Relaxed structures from a DFT study of the aqueous cleavage of the Si-Ge bond of Si(OSiH3)2(GeH3)-GeH3 (a cluster model of SiGe under its native oxide) by water; 3 further explicit waters

They can include metastable forms and fragments. Learned potentials proposed many of the starting structures.

The reactants' complex (2 Ge, 20 H, 6 O and 3 Si atoms, singlet), relaxed in B3LYP-D4 in a continuum of water:
31
pbc="F F F"
Si 1.793 -1.097 1.912
O 0.499 -0.284 1.259
Si -1.028 -0.572 0.693
Ge -2.012 -2.426 1.855
O -0.857 -0.976 -0.902
Si -1.727 -1.367 -2.256
Ge -2.313 1.439 0.908
O 1.711 -0.07 -2.118
O 3.554 1.059 -0.376
O 0.345 2.343 -1.977
O 1.377 2.467 0.604
H 2.665 -0.094 2.557
H 1.293 -2.068 2.914
H 2.524 -1.815 0.844
H -1.174 -3.709 1.676
H -2.134 -2.125 3.362
H -3.426 -2.687 1.297
H -2.653 -0.259 -2.589
H -0.761 -1.577 -3.355
H -2.501 -2.606 -2.008
H -2.105 2.397 -0.281
H -1.938 2.176 2.21
H -3.812 1.079 0.974
H 1.073 -0.551 -1.564
H 2.415 0.239 -1.499
H 4.177 1.633 -0.846
H 2.884 1.67 0.016
H -0.6 2.141 -1.893
H 0.778 1.469 -2.136
H 1.005 1.662 1.005
H 0.946 2.507 -0.284

The products' complex (2 Ge, 20 H, 6 O and 3 Si atoms, singlet), relaxed in B3LYP-D4 in a continuum of water:
31
pbc="F F F"
Si 2.307 -1.57 -1.344
O 1.474 -0.404 -0.538
Si 1.155 0.526 0.766
Ge 3.134 0.837 2.047
O 0.579 1.961 0.238
Si 0.53 3.096 -0.956
Ge -1.481 -0.339 -2.365
O -0.005 -0.204 1.661
O -1.102 -2.619 0.804
O -2.425 0.794 1.943
O -3.593 -1.439 0.882
H 3.705 -1.614 -0.85
H 1.662 -2.885 -1.122
H 2.293 -1.243 -2.787
H 3.672 -0.509 2.574
H 2.864 1.752 3.259
H 4.24 1.489 1.191
H 1.007 4.384 -0.4
H -0.867 3.244 -1.424
H 1.398 2.687 -2.085
H -2.768 -0.367 -3.21
H -1.783 0.275 -0.992
H -0.417 0.508 -3.084
H -0.899 0.237 1.798
H -0.958 -1.776 -2.194
H -0.846 -2.737 -0.124
H -2.946 0.029 1.588
H -0.618 -1.812 1.092
H -2.702 0.888 2.868
H -3.872 -1.256 -0.028
H -2.74 -1.932 0.792

An intermediate (2 Ge, 20 H, 6 O and 3 Si atoms, singlet), relaxed in B3LYP-D4 in a continuum of water:
31
pbc="F F F"
Si 0.869 -2.033 -3.401
O 1.013 -0.819 -2.294
Si 0.39 0.139 -1.133
Ge 0.465 2.432 -1.736
O 1.287 -0.144 0.226
Si 2.456 -1.251 0.667
Ge -1.408 -1.873 2.36
O -1.66 1.303 2.557
O -2.804 1.704 0.28
O -1.18 -0.257 -0.83
O 0.815 1.899 2.144
H 1.04 -1.466 -4.759
H -0.466 -2.666 -3.284
H 1.928 -3.034 -3.137
H 0.033 3.31 -0.547
H 1.899 2.818 -2.146
H -0.481 2.699 -2.922
H 2.665 -1.095 2.121
H 2.004 -2.621 0.341
H 3.709 -0.951 -0.065
H -2.295 -3.068 2.919
H 0 -2.582 2.567
H -1.55 -2.308 0.818
H -0.685 1.593 2.423
H -1.626 0.25 2.595
H -2.565 2.56 -0.109
H -2.145 1.522 1.679
H -1.367 -1.028 -0.245
H -2.297 1.036 -0.237
H 1.061 1.202 1.499
H 0.896 2.732 1.651

A reactant or product on its own (1 Ge, 10 H, 3 O and 3 Si atoms, singlet), relaxed in B3LYP-D4 in a continuum of water:
17
pbc="F F F"
O -2.162 -0.746 1.238
Si -0.738 -0.502 0.45
Ge 0.219 -2.509 -0.395
O -0.977 0.562 -0.768
Si -0.399 1.437 -2.04
O 0.236 0.168 1.573
Si 1.289 1.375 1.964
H -2.888 -1.176 0.762
H 1.527 -2.189 -1.147
H -0.745 -3.201 -1.379
H 0.541 -3.493 0.746
H -1.208 1.12 -3.239
H 1.022 1.091 -2.286
H -0.515 2.879 -1.722
H 1.426 2.306 0.817
H 2.605 0.776 2.284
H 0.768 2.103 3.144
